SrCoO6I (P312)

This crystal was derived from SrRhO6I (P312; itself a constructed crystal) by replacing Rh by Co.

Method
We optimised the atoms and lattice with plane-wave HSE06 in our DFT code, keeping the symmetry. For comparison we relaxed it with r2SCAN (our DFT code) and PBEsol+U (VASP; U = 5 eV on Co d).

Computing times, on virtual CPUs of a shared AMD EPYC server
Method | k-points | One run
HSE06 (our DFT code) | 5×5×4 | 61 s on 2 CPUs
r2SCAN (our DFT code) | 5×5×4 | 31 s on 1 CPU
PBEsol+U (VASP) | 5×5×4 | not given
r2SCAN+rVV10 (our DFT code) | 5×5×4 | 16 s on 1 CPU
rMGGAC (VASP) | 5×5×4 | not given
DD-RSH-CAM (VASP) | 3×3×3 | not given
RPA@r2SCAN (VASP) | n/a | not given
One run is the wall time to compute the 9-atom cell from scratch, at fixed geometry with those k-points, plus any analysis of its bands, orbitals and charges, which differs between methods. One run of DD-RSH-CAM (VASP) leaves out the run for its permittivity. The RPA's time for a cell covers about twenty starts of its program, on the primitive cell and several k-meshes, which count as one run.

The properties listed below are for a state with no moment on Co. Spin-orbit coupling is left out of the properties listed below, though the crystal holds I. The formation energy's elemental references include the I2 molecule. A review of the runs doubts the band gap from rMGGAC (VASP), as the result may owe much to the strain of another method's geometry.

Structure
data_SrCoO6I
_symmetry_space_group_name_H-M 'P312'
_symmetry_Int_Tables_number 149
_cell_length_a 4.999
_cell_length_b 4.999
_cell_length_c 5.456
_cell_angle_alpha 90
_cell_angle_beta 90
_cell_angle_gamma 120
loop_
_atom_site_label
_atom_site_fract_x
_atom_site_fract_y
_atom_site_fract_z
O1 0.6266 0.0043 0.3074
Sr1 0 0 0
Co1 0.3333 0.6667 0.5
I1 0.6667 0.3333 0.5

Properties
Band gap (eV): HSE06 gives 4.40, r2SCAN gives 2.21, PBEsol+U gives 2.46
Formation energy (eV/atom): HSE06 gives −1.331, r2SCAN gives −1.440
Volume per atom (Å³): HSE06 gives 13.12, r2SCAN gives 13.19, PBEsol+U gives 13.09
Harmonic-mean electron mass (m_e): PBEsol+U gives 0.755
Harmonic-mean hole mass (m_e): PBEsol+U gives 2.71
Highest TO phonon at Γ (cm⁻¹): HSE06 gives 738, r2SCAN gives 708, PBEsol+U gives 693

rMGGAC in the program VASP disagrees on the harmonic-mean electron mass, giving 3.259 m_e. r2SCAN+rVV10 in our DFT code disagrees on the harmonic-mean electron mass, giving 2.597 m_e. PBEsol+DMFT in the program w2dynamics has no result, as its moments came out too far above those with which the cell was relaxed.

Stability
At 0 K, HSE06 finds no imaginary vibration at the zone centre. The RPA's numerical error is about 5 meV per atom in a crystal with a clear gap and 15 in one without, or at times three times that, so it doesn't resolve smaller differences. Its formation energies count from magnetic elements whose own energies can be 0.1 to 0.2 eV per atom off. In RPA@r2SCAN (VASP), at the HSE06 geometry, this crystal's formation energy from the elements is −1.385 eV/atom.